Relaxed structures from a DFT study of CH2CHCH2 adsorbed on Ir(211) precovered with 3.7 O per nm²

They can include metastable forms and reference structures, such as a clean host or a free molecule. Learned potentials proposed many of the starting structures, and made any amorphous part.

A slab (C3H5Ir72O4), relaxed in rev-vdW-DF2 with the first 36 atoms held:
84
Lattice="10.5678 0 0 -2.1136 10.3543 0 0 0 25" pbc="T T F"
Ir 9.511 0.863 6
Ir 7.397 2.589 6
Ir 5.284 4.314 6
Ir 3.17 6.04 6
Ir 1.057 7.766 6
Ir -1.057 9.492 6
Ir 3.523 0 6.788
Ir 1.409 1.726 6.788
Ir -0.705 3.451 6.788
Ir 7.75 5.177 6.788
Ir 5.636 6.903 6.788
Ir 3.523 8.629 6.788
Ir 5.988 0.863 7.575
Ir 3.875 2.589 7.575
Ir 1.761 4.314 7.575
Ir -0.352 6.04 7.575
Ir 8.102 7.766 7.575
Ir 5.988 9.492 7.575
Ir 0 0 8.363
Ir 8.454 1.726 8.363
Ir 6.341 3.451 8.363
Ir 4.227 5.177 8.363
Ir 2.114 6.903 8.363
Ir 0 8.629 8.363
Ir 2.466 0.863 9.151
Ir 0.352 2.589 9.151
Ir 8.806 4.314 9.151
Ir 6.693 6.04 9.151
Ir 4.579 7.766 9.151
Ir 2.466 9.492 9.151
Ir 7.045 0 9.938
Ir 4.932 1.726 9.938
Ir 2.818 3.451 9.938
Ir 0.705 5.177 9.938
Ir -1.409 6.903 9.938
Ir 7.045 8.629 9.938
Ir 9.497 0.843 10.712
Ir 7.385 2.574 10.707
Ir 5.27 4.3 10.714
Ir 3.155 6.014 10.699
Ir 1.044 7.755 10.706
Ir -1.071 9.479 10.693
Ir 1.391 1.708 11.462
Ir 9.832 3.436 11.499
Ir 7.731 5.16 11.518
Ir 5.64 6.87 11.504
Ir 3.507 8.603 11.46
Ir 1.391 10.335 11.455
Ir -0.356 6.045 12.246
Ir 5.98 0.858 12.284
Ir 3.892 2.584 12.279
Ir 1.77 4.332 12.291
Ir 8.116 7.776 12.274
Ir 5.985 9.504 12.271
Ir 0.018 0.002 13.104
Ir 8.465 1.711 13.094
Ir 6.324 3.443 13.065
Ir 4.216 5.199 13.08
Ir 2.124 6.915 13.101
Ir -0.001 8.638 13.122
Ir 2.451 0.824 13.761
Ir 0.385 2.617 13.783
Ir 4.536 7.775 13.766
Ir 2.433 9.463 13.759
Ir 8.778 4.263 13.857
Ir 6.68 6.06 13.929
Ir 4.958 1.679 14.636
Ir 2.742 3.423 14.571
Ir 0.785 5.101 14.611
Ir -1.433 7.057 14.604
Ir 7.056 8.626 14.566
Ir 6.998 0.021 14.653
O -0.073 6.333 15.77
O 3.988 2.917 15.887
C 8.183 3.982 15.904
H 5.435 4.584 15.912
O 6.23 9.621 15.928
O 6.139 1.062 16.05
H 7.55 3.09 15.974
C 6.089 5.458 15.953
C 7.485 5.242 16.108
H 9.103 3.89 16.493
H 5.658 6.327 16.457
H 8.057 6.051 16.584

A slab (C3H5Ir72O4), relaxed in rev-vdW-DF2 with the first 36 atoms held:
84
Lattice="10.5678 0 0 -2.1136 10.3543 0 0 0 25" pbc="T T F"
Ir 9.511 0.863 6
Ir 7.397 2.589 6
Ir 5.284 4.314 6
Ir 3.17 6.04 6
Ir 1.057 7.766 6
Ir -1.057 9.492 6
Ir 3.523 0 6.788
Ir 1.409 1.726 6.788
Ir -0.705 3.451 6.788
Ir 7.75 5.177 6.788
Ir 5.636 6.903 6.788
Ir 3.523 8.629 6.788
Ir 5.988 0.863 7.575
Ir 3.875 2.589 7.575
Ir 1.761 4.314 7.575
Ir -0.352 6.04 7.575
Ir 8.102 7.766 7.575
Ir 5.988 9.492 7.575
Ir 0 0 8.363
Ir 8.454 1.726 8.363
Ir 6.341 3.451 8.363
Ir 4.227 5.177 8.363
Ir 2.114 6.903 8.363
Ir 0 8.629 8.363
Ir 2.466 0.863 9.151
Ir 0.352 2.589 9.151
Ir 8.806 4.314 9.151
Ir 6.693 6.04 9.151
Ir 4.579 7.766 9.151
Ir 2.466 9.492 9.151
Ir 7.045 0 9.938
Ir 4.932 1.726 9.938
Ir 2.818 3.451 9.938
Ir 0.705 5.177 9.938
Ir -1.409 6.903 9.938
Ir 7.045 8.629 9.938
Ir 9.495 0.847 10.707
Ir 7.379 2.569 10.702
Ir 5.276 4.296 10.714
Ir 3.157 6.02 10.704
Ir 1.041 7.756 10.71
Ir -1.068 9.476 10.693
Ir 1.386 1.709 11.459
Ir 9.833 3.437 11.485
Ir 7.735 5.16 11.508
Ir 5.641 6.866 11.512
Ir 3.506 8.604 11.469
Ir 1.389 10.34 11.458
Ir 5.997 9.499 12.244
Ir 5.995 0.873 12.286
Ir 3.868 2.605 12.283
Ir 1.755 4.314 12.289
Ir -0.349 6.033 12.276
Ir 8.113 7.776 12.271
Ir 0.013 0 13.117
Ir 8.458 1.728 13.098
Ir 6.342 3.441 13.063
Ir 4.221 5.181 13.081
Ir 2.105 6.914 13.099
Ir 0.001 8.645 13.107
Ir 2.429 0.842 13.762
Ir 0.336 2.553 13.761
Ir 4.534 7.749 13.763
Ir 2.485 9.514 13.775
Ir 8.795 4.271 13.86
Ir 6.679 6.058 13.951
Ir 6.955 0.019 14.613
Ir 4.93 1.631 14.576
Ir 2.757 3.457 14.642
Ir 0.781 5.143 14.638
Ir -1.431 7.011 14.572
Ir 7.094 8.625 14.596
O -0.148 6.432 15.831
O 4.175 2.75 15.883
C 8.153 4.031 15.892
H 5.38 4.563 15.896
O 6.136 9.708 15.854
H 7.537 3.125 15.952
C 6.013 5.452 15.953
O 1.879 4.435 16.075
C 7.414 5.277 16.099
H 9.058 3.959 16.509
H 5.553 6.309 16.452
H 7.959 6.09 16.596

A slab (C3H5Ir72O4), relaxed in rev-vdW-DF2 with the first 36 atoms held:
84
Lattice="10.5678 0 0 -2.1136 10.3543 0 0 0 25" pbc="T T F"
Ir 9.511 0.863 6
Ir 7.397 2.589 6
Ir 5.284 4.314 6
Ir 3.17 6.04 6
Ir 1.057 7.766 6
Ir -1.057 9.492 6
Ir 3.523 0 6.788
Ir 1.409 1.726 6.788
Ir -0.705 3.451 6.788
Ir 7.75 5.177 6.788
Ir 5.636 6.903 6.788
Ir 3.523 8.629 6.788
Ir 5.988 0.863 7.575
Ir 3.875 2.589 7.575
Ir 1.761 4.314 7.575
Ir -0.352 6.04 7.575
Ir 8.102 7.766 7.575
Ir 5.988 9.492 7.575
Ir 0 0 8.363
Ir 8.454 1.726 8.363
Ir 6.341 3.451 8.363
Ir 4.227 5.177 8.363
Ir 2.114 6.903 8.363
Ir 0 8.629 8.363
Ir 2.466 0.863 9.151
Ir 0.352 2.589 9.151
Ir 8.806 4.314 9.151
Ir 6.693 6.04 9.151
Ir 4.579 7.766 9.151
Ir 2.466 9.492 9.151
Ir 7.045 0 9.938
Ir 4.932 1.726 9.938
Ir 2.818 3.451 9.938
Ir 0.705 5.177 9.938
Ir -1.409 6.903 9.938
Ir 7.045 8.629 9.938
Ir 9.481 0.839 10.715
Ir 7.383 2.563 10.708
Ir 5.27 4.296 10.709
Ir 3.155 6.025 10.708
Ir 1.039 7.742 10.704
Ir -1.082 9.472 10.714
Ir 1.39 1.711 11.46
Ir 9.85 3.441 11.454
Ir 7.735 5.169 11.465
Ir 5.624 6.891 11.471
Ir 3.504 8.61 11.474
Ir 1.389 10.339 11.459
Ir 6.001 0.885 12.296
Ir 3.877 2.606 12.273
Ir 1.77 4.319 12.287
Ir -0.352 6.051 12.284
Ir 8.111 7.787 12.316
Ir 6.006 9.498 12.333
Ir -0.001 0.023 13.114
Ir 8.473 1.745 13.115
Ir 6.372 3.469 13.111
Ir 4.238 5.185 13.115
Ir 2.102 6.907 13.11
Ir 0.007 8.646 13.095
Ir 2.428 0.849 13.759
Ir 0.338 2.581 13.762
Ir 8.796 4.305 13.76
Ir 6.68 6.031 13.773
Ir 4.567 7.747 13.767
Ir 2.447 9.525 13.773
Ir 6.975 0.002 14.569
Ir 4.875 1.68 14.556
Ir 2.787 3.477 14.646
Ir -1.33 6.838 14.611
Ir 0.71 5.16 14.672
Ir 6.909 8.632 14.695
O 8.418 8.117 15.794
O 4.119 2.705 15.935
O 1.906 4.463 16.039
O -0.219 6.173 16.047
C 7.241 0.788 16.582
H 8.248 1.213 16.637
C 6.124 8.84 16.688
C 4.956 9.735 16.671
H 6.442 1.453 16.915
H 5.898 7.812 16.998
H 3.979 9.331 16.954
H 6.985 9.24 17.241
